Relaxed point defects in Zr8GeSi7 (C2)

Each is one defect in a periodic cell, named by the atoms that it adds and removes. Nearby atoms may have rearranged, and its site needn't be the most stable one. Unless it was free, the lattice is the bulk crystal's, which may come from another functional.

One Zr vacancy (Ge4Si28Zr31), relaxed in r2SCAN:
63
Lattice="0 9.9688 0 -7.6023 -4.9844 6.7508 16.8709 19.9376 0.0077" pbc="T T T"
Ge 0 4.054 0
Zr 4.202 6.395 0.001
Zr 8.435 11.375 0.004
Ge 8.435 14.134 0.004
Zr 12.669 16.364 0.006
Ge 12.669 19.141 0.031
Si 1.669 5.775 0.84
Si 14.458 20.764 0.802
Zr 1.664 8.532 0.853
Si 5.918 10.767 0.858
Zr 5.881 13.509 0.858
Si 10.136 15.756 0.856
Zr 10.1 18.492 0.856
Zr 14.307 23.488 0.862
Zr -0.854 6.431 1.698
Si -0.846 9.202 1.67
Zr 3.367 11.411 1.701
Si 3.356 14.165 1.693
Zr 7.579 16.392 1.7
Si 7.579 19.157 1.693
Zr 11.807 21.379 1.693
Si 11.798 24.144 1.689
Si 0.825 10.766 2.447
Zr 5.046 8.526 2.545
Si 5.05 15.73 2.529
Si 9.281 20.71 2.539
Si 13.494 25.692 2.548
Zr 0.846 3.545 2.565
Zr 9.291 13.5 2.56
Zr 13.508 18.483 2.569
Zr -1.7 1.441 3.39
Si -1.693 4.188 3.376
Zr 2.517 6.433 3.368
Si 2.504 9.21 3.379
Zr 6.751 11.418 3.391
Si 6.765 14.195 3.38
Zr 10.969 16.394 3.368
Si 10.962 19.141 3.383
Si -4.225 0.77 4.211
Zr -4.239 3.53 4.189
Si -0.012 5.757 4.219
Zr -0.022 8.516 4.198
Si 4.218 10.745 4.23
Zr 4.222 13.51 4.213
Zr 8.423 18.498 4.193
Si 8.444 15.75 4.312
Zr -2.539 6.426 5.066
Si -2.529 9.191 5.069
Zr 1.689 11.408 5.059
Si 1.689 14.173 5.066
Zr 5.901 16.395 5.058
Si 5.912 19.149 5.065
Zr 10.122 21.384 5.061
Si 10.114 24.155 5.089
Zr -5.038 -1.434 5.897
Zr -0.832 3.539 5.903
Zr 3.387 8.525 5.9
Si -0.868 10.771 5.902
Zr 7.604 13.517 5.905
Si 3.35 15.751 5.9
Si 7.6 20.729 5.918
Si -5.189 5.811 5.957
Ge -3.4 4.188 6.728

One Ge vacancy (Ge3Si28Zr32, net moment 1.1 μB), relaxed in r2SCAN:
63
Lattice="0 9.9688 0 -7.6023 -4.9844 6.7508 16.8709 19.9376 0.0077" pbc="T T T"
Zr 0 1.434 0
Zr 4.201 6.399 0.008
Ge 4.214 9.157 0.002
Zr 8.435 11.384 0.004
Ge 8.435 14.144 0.004
Ge 12.657 19.126 0.006
Si 1.605 5.659 0.809
Si 14.359 20.741 0.849
Zr 14.312 23.487 0.848
Zr 1.663 8.505 0.855
Si 5.919 10.772 0.866
Zr 5.878 13.515 0.861
Si 10.143 15.761 0.857
Zr 10.101 18.503 0.862
Zr -0.857 6.447 1.702
Si -0.854 9.197 1.676
Zr 3.366 11.431 1.696
Si 3.346 14.186 1.683
Zr 7.587 16.413 1.702
Si 7.58 19.158 1.702
Zr 11.804 21.395 1.696
Si 11.807 24.144 1.689
Zr 0.852 3.542 2.55
Si 0.838 10.748 2.522
Si 5.057 15.733 2.537
Si 9.273 20.718 2.536
Si 13.486 25.704 2.544
Zr 5.056 8.523 2.559
Zr 9.285 13.505 2.562
Zr 13.493 18.492 2.566
Si -1.671 4.213 3.334
Zr -1.69 1.45 3.37
Zr 2.523 6.435 3.359
Si 2.519 9.197 3.373
Zr 6.746 11.419 3.4
Si 6.749 14.181 3.385
Zr 10.959 16.403 3.389
Si 10.94 19.166 3.425
Si -4.218 0.782 4.214
Zr -4.224 3.539 4.193
Si -0.004 5.765 4.223
Zr -0.017 8.521 4.196
Si 4.212 10.748 4.222
Zr 4.212 13.507 4.199
Si 8.431 15.732 4.236
Zr 8.416 18.495 4.209
Zr -2.536 6.442 5.063
Si -2.538 9.19 5.069
Zr 1.681 11.428 5.057
Si 1.688 14.173 5.057
Zr 5.903 16.416 5.063
Si 5.923 19.171 5.076
Zr 10.126 21.4 5.057
Si 10.123 24.15 5.083
Zr -5.044 -1.435 5.91
Zr -0.833 3.55 5.896
Si -5.091 5.788 5.91
Zr 3.39 8.53 5.897
Si -0.874 10.777 5.901
Zr 7.606 13.489 5.903
Si 3.35 15.757 5.892
Si 7.664 20.612 5.95
Zr 5.068 11.383 6.751

One Si vacancy (Ge4Si27Zr32, net moment 1 μB), relaxed in r2SCAN:
63
Lattice="0 9.9688 0 -7.6023 -4.9844 6.7508 16.8709 19.9376 0.0077" pbc="T T T"
Zr 4.237 6.391 0.008
Ge 4.211 9.151 0.012
Zr 16.869 21.382 0.007
Ge 0.101 4.307 0.051
Zr 1.659 8.535 0.855
Si 5.912 10.767 0.856
Zr 5.87 13.506 0.86
Si 10.133 15.748 0.858
Zr 10.098 18.49 0.859
Si 14.354 20.74 0.861
Zr 14.336 23.48 0.853
Zr -0.885 6.441 1.692
Si -0.854 9.198 1.677
Zr 3.366 11.435 1.697
Si 3.291 14.275 1.656
Zr 7.584 16.4 1.701
Si 7.58 19.159 1.701
Zr 11.804 21.382 1.703
Si 11.805 24.141 1.692
Si 0.839 10.745 2.526
Si 5.039 15.722 2.53
Si 9.272 20.722 2.541
Si 13.494 25.704 2.541
Zr 0.836 3.516 2.569
Zr 5.061 8.507 2.559
Zr 9.281 13.498 2.561
Zr 13.496 18.486 2.56
Zr -1.698 1.447 3.38
Si -1.7 4.208 3.38
Zr 2.539 6.43 3.39
Si 2.526 9.192 3.367
Zr 6.736 11.415 3.381
Si 6.745 14.178 3.38
Zr 10.964 16.403 3.383
Si 10.957 19.163 3.378
Zr -4.234 3.534 4.205
Si 0.016 5.758 4.174
Zr -0.007 8.517 4.189
Si 4.207 10.743 4.217
Zr 4.208 13.501 4.186
Si 8.436 15.731 4.228
Zr 8.427 18.49 4.228
Si -4.246 0.776 4.261
Zr 10.1 21.394 5.042
Zr -2.529 6.433 5.057
Si -2.521 9.19 5.061
Zr 1.68 11.421 5.06
Si 1.692 14.175 5.071
Zr 5.908 16.403 5.064
Si 5.907 19.162 5.07
Si 10.122 24.15 5.081
Zr -5.04 -1.46 5.885
Zr -0.831 3.537 5.903
Si -5.087 5.784 5.909
Zr 3.387 8.519 5.898
Si -0.872 10.774 5.902
Zr 7.605 13.501 5.904
Si 3.351 15.761 5.895
Si 7.587 20.729 5.913
Zr 0.828 6.387 6.748
Ge 5.048 14.137 6.75
Ge 0.827 9.147 6.752
Zr 5.05 11.377 6.752
